Relaxed surfaces of ScIr2O6 (P21/m)

Miller indices refer to the conventional cell with roughly a = 4.6 Å, b = 8.9 Å, c = 4.9 Å, beta = 90.6°. A slab's termination, or an adsorbate's site, needn't be the most stable one. Unless it was free, the lattice is the bulk crystal's, which may come from another functional.

A (201) slab (40 Ir, 120 O and 20 Sc atoms), relaxed in r2SCAN:
180
Lattice="8.8427 0 0 0 21.7075 0 0 0 26.6944" pbc="T T F"
O 6.632 2.543 7.47
O 6.632 13.396 7.47
O 4.956 0.597 8
O 8.308 0.597 8
O 4.956 11.451 8
O 8.308 11.451 8
O 2.211 0.57 8.314
O 2.211 11.424 8.314
Ir 5.148 2.366 8.701
Ir 8.116 2.366 8.701
Ir 5.148 13.22 8.701
Ir 8.116 13.22 8.701
O 5.187 4.201 8.892
O 8.077 4.201 8.892
O 5.187 15.055 8.892
O 8.077 15.055 8.892
O 0.56 9.238 9.192
O 3.862 9.238 9.192
O 0.56 20.092 9.192
O 3.862 20.092 9.192
Ir 0.683 0.346 9.473
Ir 3.739 0.346 9.473
O 6.632 8.867 9.501
Ir 0.683 11.2 9.473
Ir 3.739 11.2 9.473
O 6.632 19.721 9.501
O 6.632 1.959 9.833
Sc 6.632 5.298 9.81
O 6.632 12.813 9.833
Sc 6.632 16.151 9.81
O 0.82 2.286 9.961
O 3.601 2.286 9.961
O 0.82 13.139 9.961
O 3.601 13.139 9.961
Sc 2.211 8.62 10.135
Sc 2.211 19.474 10.135
O 5.17 6.735 10.239
O 8.094 6.735 10.239
O 5.17 17.588 10.239
O 8.094 17.588 10.239
O 2.211 6.643 10.287
O 2.211 17.497 10.287
Ir 5.145 8.675 10.667
Ir 8.119 8.675 10.667
O 2.211 10.73 10.749
Ir 5.145 19.529 10.667
Ir 8.119 19.529 10.667
O 2.211 21.584 10.749
Sc 2.211 3.491 10.832
Sc 2.211 14.345 10.832
O 5.149 10.648 10.861
O 8.115 10.648 10.861
O 5.149 21.501 10.862
O 8.115 21.501 10.862
O 0.652 4.702 11.484
O 3.769 4.702 11.484
O 0.652 15.556 11.484
O 3.769 15.556 11.484
Ir 0.668 6.631 11.634
Ir 3.753 6.631 11.634
Ir 0.668 17.485 11.634
Ir 3.753 17.485 11.634
O 6.632 4.429 11.658
O 6.632 15.283 11.658
Sc 6.632 0.831 11.893
O 0.882 8.634 11.929
O 3.539 8.634 11.929
Sc 6.632 11.685 11.893
O 0.882 19.487 11.929
O 3.539 19.487 11.929
O 6.632 8.39 12.01
O 6.632 19.244 12.01
O 5.185 2.281 12.439
O 8.079 2.281 12.439
O 5.185 13.135 12.439
O 8.079 13.135 12.439
O 2.211 2.489 12.517
O 2.211 13.343 12.517
Ir 5.099 4.208 12.897
Ir 8.165 4.208 12.897
O 2.211 6.413 12.89
Sc 2.211 9.957 12.941
Ir 5.099 15.061 12.897
Ir 8.165 15.061 12.897
O 2.211 17.267 12.89
Sc 2.211 20.81 12.941
O 5.12 6.163 13.067
O 8.144 6.163 13.067
O 5.12 17.016 13.067
O 8.144 17.016 13.067
O 0.698 0.296 13.627
O 3.723 0.296 13.627
O 0.698 11.149 13.627
O 3.723 11.149 13.627
O 6.632 0.045 13.805
Ir 0.678 2.251 13.798
Ir 3.743 2.251 13.798
Sc 6.632 7.355 13.753
O 6.632 10.899 13.805
Ir 0.678 13.104 13.798
Ir 3.743 13.104 13.798
Sc 6.632 18.209 13.753
O 6.632 3.969 14.177
O 6.632 14.822 14.177
O 0.764 4.177 14.256
O 3.657 4.177 14.256
O 0.764 15.031 14.256
O 3.657 15.031 14.256
O 2.211 8.922 14.684
O 2.211 19.776 14.684
Sc 2.211 5.627 14.801
O 5.304 8.678 14.766
O 7.96 8.678 14.766
Sc 2.211 16.48 14.801
O 5.304 19.532 14.766
O 7.96 19.532 14.766
O 2.211 2.029 15.036
O 2.211 12.883 15.036
Ir 5.09 10.681 15.06
Ir 8.174 10.681 15.06
Ir 5.09 21.535 15.06
Ir 8.175 21.535 15.06
O 5.074 1.756 15.211
O 8.191 1.756 15.211
O 5.074 12.61 15.211
O 8.191 12.61 15.211
O 0.728 6.664 15.833
O 3.694 6.664 15.833
O 0.728 17.518 15.833
O 3.694 17.518 15.833
Sc 6.632 2.967 15.862
O 6.632 6.582 15.946
Sc 6.632 13.821 15.862
O 6.632 17.436 15.945
Ir 0.724 8.637 16.028
Ir 3.697 8.637 16.028
Ir 0.724 19.49 16.028
Ir 3.697 19.49 16.028
O 6.632 10.669 16.407
O 6.632 21.522 16.407
O 0.749 10.577 16.455
O 3.673 10.577 16.455
O 0.749 21.431 16.456
O 3.672 21.431 16.456
Sc 6.632 8.692 16.559
Sc 6.632 19.545 16.559
O 5.242 4.173 16.734
O 8.023 4.173 16.734
O 5.242 15.026 16.734
O 8.022 15.026 16.734
Sc 2.211 1.161 16.885
O 2.211 4.499 16.862
Sc 2.211 12.014 16.885
O 2.211 15.353 16.862
Ir 5.104 6.112 17.222
Ir 8.16 6.112 17.222
O 2.211 8.445 17.193
Ir 5.104 16.966 17.222
Ir 8.16 16.966 17.222
O 2.211 19.299 17.193
O 4.981 8.074 17.502
O 8.283 8.074 17.502
O 4.981 18.928 17.502
O 8.283 18.928 17.502
O 0.766 2.257 17.802
O 3.655 2.257 17.802
O 0.766 13.11 17.802
O 3.655 13.11 17.802
Ir 0.727 4.092 17.994
Ir 3.694 4.092 17.994
Ir 0.727 14.946 17.994
Ir 3.694 14.946 17.994
O 6.632 5.888 18.381
O 6.632 16.742 18.381
O 0.534 5.861 18.694
O 3.887 5.861 18.694
O 0.534 16.715 18.694
O 3.887 16.715 18.694
O 2.211 3.916 19.225
O 2.211 14.769 19.225
